Relaxed surfaces of HfNbC2 (P4/mmm)

Miller indices refer to the conventional cell with roughly a = 3.2 Å, c = 4.6 Å. A slab's termination, or an adsorbate's site, needn't be the most stable one. Unless it was free, the lattice is the bulk crystal's, which may come from another functional.

A (210) slab with Hf2 beyond the crystal's formula (28 C, 16 Hf and 14 Nb atoms), relaxed in r2SCAN:
58
Lattice="7.2125 0 0 0 9.0858 0 0 0 25.0975" pbc="T T F"
Hf 0.159 4.674 7.587
C 0.19 6.814 7.596
Hf 0.159 8.954 7.587
C 2.145 0.009 8.222
C 2.145 4.534 8.222
Nb 2.228 2.271 8.471
Nb 2.181 6.814 8.498
C 4.289 2.271 8.901
Hf 4.246 4.552 9.028
C 4.298 6.814 8.951
Hf 4.246 9.077 9.028
C 6.485 0.001 9.552
C 6.485 4.542 9.552
Nb 6.347 6.814 9.615
Nb 6.322 2.271 9.714
C 1.443 2.271 10.352
C 1.475 6.814 10.421
Hf 1.411 0.004 10.455
Hf 1.411 4.539 10.455
C 3.595 0.001 11.09
C 3.595 4.541 11.09
Nb 3.589 2.271 11.211
Nb 3.619 6.814 11.247
C 5.77 2.271 11.76
Hf 5.766 4.544 11.814
C 5.777 6.814 11.788
Hf 5.766 9.085 11.814
C 0.721 0 12.549
C 0.721 4.543 12.549
Nb 0.703 6.814 12.532
Nb 0.74 2.271 12.566
Hf 2.889 0.001 13.284
C 2.878 2.271 13.309
Hf 2.889 4.542 13.284
C 2.885 6.814 13.338
Nb 5.036 2.271 13.85
Nb 5.066 6.814 13.886
C 5.06 4.544 14.007
C 5.06 9.084 14.007
Hf 0.032 4.547 14.643
Hf 0.032 9.082 14.643
C 7.18 2.271 14.676
C -0.001 6.814 14.745
Nb 2.333 6.814 15.383
Nb 2.308 2.271 15.482
C 2.17 4.544 15.545
C 2.17 9.085 15.545
Hf 4.409 0.009 16.069
C 4.357 2.271 16.147
Hf 4.409 4.534 16.069
C 4.366 6.814 16.197
Nb 6.474 2.271 16.599
Nb 6.427 6.814 16.626
C 6.51 4.552 16.876
C 6.51 9.077 16.876
Hf 1.284 0.131 17.51
C 1.252 2.271 17.501
Hf 1.284 4.412 17.51

A (210) slab (32 C, 16 Hf and 16 Nb atoms), relaxed in r2SCAN:
64
Lattice="4.5429 0 0 0 14.425 0 0 0 26.54" pbc="T T F"
C 0 13.881 7.468
Nb 2.271 13.954 7.682
C 2.271 1.478 8.249
Hf 0 1.503 8.316
Hf 0 8.782 8.296
C 2.271 8.811 8.308
C 0 3.603 8.972
C 0 10.751 8.956
Nb 2.271 10.735 9.117
Nb 2.271 3.547 9.173
Hf 0 12.952 9.543
C 2.271 13.004 9.59
Hf 0 5.65 9.739
C 2.271 5.703 9.662
Nb 2.271 7.774 10.256
C 0 7.902 10.279
C 0 0.727 10.389
Nb 2.271 0.681 10.42
C 2.271 2.884 11.13
Hf 0 10.107 11.145
C 2.271 10.118 11.076
Hf 0 2.851 11.194
C 0 5.03 11.824
C 0 12.276 11.799
Nb 2.271 12.37 11.761
Nb 2.271 5.049 11.935
Hf 0 7.213 12.505
C 2.271 7.2 12.494
Hf 0 14.411 12.555
C 2.271 14.417 12.577
C 0 9.376 13.227
Nb 2.271 2.135 13.277
C 0 2.164 13.313
Nb 2.271 9.405 13.263
Hf 0 4.327 14.035
C 2.271 4.34 14.046
C 2.271 11.548 13.963
Hf 0 11.554 13.985
Nb 2.271 6.491 14.605
C 0 6.51 14.716
C 0 13.689 14.741
Nb 2.271 13.595 14.779
Hf 0 8.689 15.346
Hf 0 1.433 15.395
C 2.271 8.656 15.41
C 2.271 1.422 15.464
Nb 2.271 10.859 16.12
C 0 10.813 16.151
C 0 3.638 16.261
Nb 2.271 3.766 16.284
Hf 0 5.89 16.801
C 2.271 5.837 16.878
Hf 0 13.013 16.997
C 2.271 12.961 16.95
Nb 2.271 0.805 17.423
Nb 2.271 7.993 17.367
C 0 0.789 17.584
C 0 7.937 17.568
C 2.271 2.729 18.232
Hf 0 2.758 18.244
Hf 0 10.037 18.224
C 2.271 10.062 18.291
Nb 2.271 12.011 18.858
C 0 12.084 19.072

A (210) slab with Nb2 beyond the crystal's formula (28 C, 14 Hf and 16 Nb atoms), relaxed in r2SCAN:
58
Lattice="7.2125 0 0 0 9.0858 0 0 0 25.0975" pbc="T T F"
C 0.877 4.543 7.525
Nb 0.911 2.458 7.669
Nb 0.911 6.628 7.669
C 2.871 2.275 8.195
C 2.871 6.811 8.195
Hf 2.905 0 8.322
Hf 2.946 4.543 8.349
C 4.959 0 8.951
C 5.002 4.543 8.989
Nb 4.918 2.283 9.125
Nb 4.918 6.802 9.125
Hf 7.109 0 9.635
C 7.19 2.273 9.552
Hf 7.13 4.543 9.63
C 7.19 6.813 9.552
C 2.145 0 10.362
Nb 2.098 2.28 10.439
C 2.159 4.543 10.406
Nb 2.098 6.805 10.439
C 4.312 2.272 11.093
C 4.312 6.814 11.093
Hf 4.296 0 11.169
Hf 4.308 4.543 11.17
C 6.492 0 11.767
Nb 6.526 2.282 11.832
C 6.485 4.543 11.81
Nb 6.526 6.804 11.832
Hf 1.443 0 12.549
C 1.443 2.265 12.549
Hf 1.443 4.543 12.549
C 1.443 6.821 12.549
C 3.605 0 13.33
Nb 3.571 2.282 13.265
C 3.613 4.543 13.288
Nb 3.571 6.804 13.265
Hf 5.801 0 13.929
Hf 5.789 4.543 13.928
C 5.785 2.272 14.005
C 5.785 6.814 14.005
C 0.74 0 14.735
Nb 0.787 2.28 14.658
C 0.726 4.543 14.691
Nb 0.787 6.805 14.658
Hf 2.989 0 15.463
C 2.907 2.273 15.546
Hf 2.967 4.543 15.468
C 2.907 6.813 15.546
Nb 5.18 2.283 15.972
Nb 5.18 6.802 15.972
C 5.138 0 16.146
C 5.096 4.543 16.109
Hf 7.151 4.543 16.748
Hf 7.193 0 16.776
C 0.014 2.275 16.902
C 0.014 6.811 16.902
Nb 1.974 2.458 17.428
Nb 1.974 6.628 17.428
C 2.008 4.543 17.573

A (210) slab with CHf beyond the crystal's formula (15 C, 8 Hf and 7 Nb atoms), relaxed in r2SCAN:
30
Lattice="4.5429 0 0 0 7.2125 0 0 0 25.0975" pbc="T T F"
Hf 0 0.18 7.581
C 2.271 0.17 7.595
C 0 2.158 8.257
Nb 2.271 2.144 8.471
C 2.271 4.294 8.925
Hf 0 4.239 9.018
Nb 2.271 6.36 9.518
C 0 6.482 9.554
C 2.271 1.462 10.392
Hf 0 1.421 10.465
C 0 3.597 11.096
Nb 2.271 3.637 11.211
Hf 0 5.768 11.802
C 2.271 5.773 11.78
C 0 0.721 12.549
Nb 2.271 0.721 12.549
Hf 0 2.887 13.296
C 2.271 2.882 13.318
Nb 2.271 5.018 13.887
C 0 5.058 14.001
Hf 0 0.021 14.632
C 2.271 7.193 14.705
C 0 2.173 15.544
Nb 2.271 2.295 15.579
Hf 0 4.416 16.08
C 2.271 4.361 16.173
Nb 2.271 6.511 16.627
C 0 6.497 16.841
Hf 0 1.262 17.517
C 2.271 1.273 17.503

A (210) slab with CNb beyond the crystal's formula (15 C, 7 Hf and 8 Nb atoms), relaxed in r2SCAN:
30
Lattice="4.5429 0 0 0 7.2125 0 0 0 25.0975" pbc="T T F"
C 0 6.621 7.476
Nb 2.271 6.703 7.683
C 2.271 1.449 8.244
Hf 0 1.459 8.317
C 0 3.534 8.977
Nb 2.271 3.475 9.118
Hf 0 5.697 9.552
C 2.271 5.767 9.573
C 0 0.71 10.389
Nb 2.271 0.661 10.462
C 2.271 2.873 11.085
Hf 0 2.873 11.16
C 0 5.046 11.796
Nb 2.271 5.095 11.82
Hf 0 0 12.549
C 2.271 0 12.549
Nb 2.271 2.117 13.277
C 0 2.167 13.301
Hf 0 4.34 13.938
C 2.271 4.34 14.013
Nb 2.271 6.552 14.635
C 0 6.502 14.708
C 2.271 1.446 15.525
Hf 0 1.515 15.546
Nb 2.271 3.738 15.979
C 0 3.678 16.121
Hf 0 5.753 16.78
C 2.271 5.763 16.854
Nb 2.271 0.51 17.414
C 0 0.592 17.621

A (210) slab with C2Hf2 beyond the crystal's formula (30 C, 16 Hf and 14 Nb atoms), relaxed in r2SCAN:
60
Lattice="4.5429 0 0 0 14.425 0 0 0 26.54" pbc="T T F"
Hf 0 0.284 7.535
C 2.271 0.264 7.557
C 0 2.242 8.241
Nb 2.271 2.244 8.448
C 2.271 4.394 8.956
Hf 0 11.587 8.981
C 2.271 11.597 8.987
Hf 0 4.369 9.058
C 0 13.695 9.505
Nb 2.271 13.651 9.465
C 0 6.49 9.73
Nb 2.271 6.43 9.905
Hf 0 1.459 10.433
C 2.271 1.506 10.362
C 2.271 8.583 10.435
Hf 0 8.542 10.498
Nb 2.271 10.715 10.935
C 0 10.792 10.977
C 0 3.631 11.113
Nb 2.271 3.596 11.248
Hf 0 12.963 11.767
C 2.271 12.995 11.765
Hf 0 5.758 11.942
C 2.271 5.783 11.85
C 0 0.684 12.492
Nb 2.271 0.692 12.491
C 0 7.94 12.597
Nb 2.271 8.003 12.691
Hf 0 2.885 13.27
C 2.271 2.885 13.27
Hf 0 10.098 13.27
C 2.271 10.098 13.27
Nb 2.271 12.192 13.849
C 0 12.255 13.943
C 0 5.086 14.048
Nb 2.271 5.078 14.049
Hf 0 0.012 14.598
C 2.271 14.412 14.69
Hf 0 7.232 14.773
C 2.271 7.2 14.775
Nb 2.271 2.174 15.292
C 0 2.139 15.427
C 0 9.403 15.563
Nb 2.271 9.48 15.605
Hf 0 11.653 16.042
Hf 0 4.311 16.107
C 2.271 11.612 16.106
C 2.271 4.264 16.178
Nb 2.271 13.765 16.635
C 0 13.705 16.81
C 0 6.5 17.035
Nb 2.271 6.544 17.075
Hf 0 1.401 17.482
C 2.271 1.376 17.584
Hf 0 8.608 17.559
C 2.271 8.598 17.553
Nb 2.271 3.526 18.092
C 0 3.528 18.299
Hf 0 5.486 19.005
C 2.271 5.506 18.983

A (210) slab with C2Nb2 beyond the crystal's formula (30 C, 14 Hf and 16 Nb atoms), relaxed in r2SCAN:
60
Lattice="4.5429 0 0 0 14.425 0 0 0 26.54" pbc="T T F"
C 0 13.954 7.451
Nb 2.271 14.009 7.67
Hf 0 1.544 8.319
C 2.271 1.526 8.26
C 0 10.844 8.905
C 0 3.626 9.004
Nb 2.271 10.955 9.086
Nb 2.271 3.58 9.186
Hf 0 12.995 9.546
C 2.271 13.008 9.587
Hf 0 5.726 9.737
C 2.271 5.755 9.678
C 0 0.734 10.401
Nb 2.271 0.662 10.439
C 0 7.838 10.383
Nb 2.271 7.755 10.511
Hf 0 10.031 10.967
C 2.271 10.095 10.966
C 2.271 2.89 11.135
Hf 0 2.85 11.192
C 0 5.033 11.834
C 0 12.27 11.797
Nb 2.271 12.318 11.776
Nb 2.271 5.012 11.939
C 2.271 7.207 12.493
Hf 0 7.22 12.557
Hf 0 14.412 12.595
C 2.271 14.417 12.593
C 0 9.405 13.207
Nb 2.271 9.424 13.237
C 0 2.135 13.333
Nb 2.271 2.116 13.303
C 2.271 11.548 13.947
Hf 0 11.553 13.945
Hf 0 4.32 13.983
C 2.271 4.333 14.047
Nb 2.271 6.528 14.601
C 0 6.507 14.706
C 0 13.695 14.743
Nb 2.271 13.647 14.764
Hf 0 8.69 15.348
C 2.271 8.65 15.405
C 2.271 1.445 15.574
Hf 0 1.509 15.573
Nb 2.271 3.785 16.029
C 0 10.806 16.139
Nb 2.271 10.878 16.101
C 0 3.702 16.157
Hf 0 5.814 16.803
C 2.271 5.785 16.862
Hf 0 12.971 16.994
C 2.271 12.957 16.953
Nb 2.271 7.96 17.354
Nb 2.271 0.585 17.454
C 0 7.914 17.536
C 0 0.696 17.635
Hf 0 9.996 18.221
C 2.271 10.014 18.28
Nb 2.271 11.956 18.87
C 0 12.011 19.089
